Relaxed surfaces of ThRuP (I41md)

Miller indices refer to the conventional cell with roughly a = 4.1 Å, c = 14.4 Å. A slab's termination, or an adsorbate's site, needn't be the most stable one. Unless it was free, the lattice is the bulk crystal's, which may come from another functional.

A (112) slab (6 P, 6 Ru and 6 Th atoms), relaxed in RPBE with the first 6 atoms held:
18
Lattice="5.7746 0 0 0 7.8225 0 0 0 21.8769" pbc="T T F"
P 1.444 0.709 10.493
P 2.887 4.621 10.493
Th 4.331 1.734 10.9
Th 0 5.645 10.9
Ru 1.444 2.951 11.384
Ru 2.887 6.862 11.384
P 4.187 1.812 7.895
P 0.144 5.723 7.895
Th 1.36 2.859 8.418
Th 2.971 6.77 8.418
Ru 0.014 0.165 8.624
Ru 4.317 4.077 8.624
P 3.931 0.018 13.548
Th 1.244 0.872 13.534
Ru 4.374 2.431 13.549
P 0.4 3.929 13.548
Th 3.087 4.784 13.534
Ru 5.731 6.342 13.549

A (112) slab (6 P, 6 Ru and 6 Th atoms), relaxed in RPBE with the first 10 atoms held:
18
Lattice="5.7746 0 0 0 7.8225 0 0 0 21.8769" pbc="T T F"
P 4.187 1.812 6.645
P 0.144 5.723 6.645
Th 1.36 2.859 7.168
Th 2.971 6.77 7.168
Ru 0.014 0.165 7.374
Ru 4.317 4.077 7.374
P 1.444 0.709 9.243
P 2.887 4.621 9.243
Th 4.331 1.734 9.65
Th 0 5.645 9.65
Ru 1.458 2.928 10.245
Ru 2.873 6.839 10.245
P 3.959 0.027 12.325
Th 1.257 0.881 12.311
Ru 4.351 2.44 12.309
P 0.372 3.938 12.325
Th 3.073 4.792 12.311
Ru 5.754 6.351 12.309

A (112) slab (6 P, 6 Ru and 6 Th atoms), relaxed in RPBE with the first 10 atoms held:
18
Lattice="5.7746 0 0 0 7.8225 0 0 0 21.8769" pbc="T T F"
P 3.931 0.018 7.079
Th 1.244 0.872 7.093
Ru 4.374 2.431 7.078
P 0.4 3.929 7.079
Th 3.087 4.784 7.093
Ru 5.731 6.342 7.078
Ru 1.444 2.951 9.243
Ru 2.887 6.862 9.243
Th 4.331 1.734 9.727
Th 0 5.645 9.727
P 1.414 0.706 10.174
P 2.917 4.617 10.174
Ru 0 0.165 12.033
Ru 4.331 4.076 12.033
Th 1.355 2.866 12.221
Th 2.976 6.777 12.221
P 4.178 1.814 12.744
P 0.153 5.726 12.744

A (112) slab with N added as an adsorbate (1 N, 6 P, 6 Ru and 6 Th atoms), relaxed in RPBE with the first 10 atoms held:
19
Lattice="5.7746 0 0 0 7.8225 0 0 0 21.8769" pbc="T T F"
P 3.931 0.018 7.079
Th 1.244 0.872 7.093
Ru 4.374 2.431 7.078
P 0.4 3.929 7.079
Th 3.087 4.784 7.093
Ru 5.731 6.342 7.078
Ru 1.444 2.951 9.243
Ru 2.887 6.862 9.243
Th 4.331 1.734 9.727
Th 0 5.645 9.727
P 2.939 4.615 10.138
P 1.421 0.719 10.189
Ru 0.02 0.097 12.036
Ru 4.395 4.034 11.965
Th 2.864 6.735 12.33
Th 1.418 2.951 12.354
P 4.268 1.801 12.754
P 0.002 5.748 12.798
N 1.512 5.085 13.266
